Relaxed crystal structures

Ag3O (P6322), relaxed in r2SCAN:
{"group": "P6_322", "cell": {"a": 5.585, "c": 4.722}, "sites": [["Ag", "6g", 0.2925, 0, 0], ["O", "2c", "1/3", "2/3", 0.25]]}

Ag4O (P-43m), relaxed in r2SCAN:
{"group": "P-43m", "cell": {"a": 4.404}, "sites": [["Ag", "4e", 0.2798, 0.2798, 0.2798], ["O", "1a", 0, 0, 0]]}

Ag5O2 (R-3m), relaxed in r2SCAN:
{"group": "R-3m", "cell": {"a": 5.724, "c": 14.264}, "sites": [["Ag", "9e", 0.5, 0, 0], ["Ag", "6c", 0, 0, 0.091], ["O", "6c", 0, 0, 0.2414]]}

Ag3O (P63/mcm), relaxed in r2SCAN:
{"group": "P6_3/mcm", "cell": {"a": 5.166, "c": 5.339}, "sites": [["Ag", "6g", 0.361, 0, 0.25], ["O", "2b", 0, 0, 0]]}
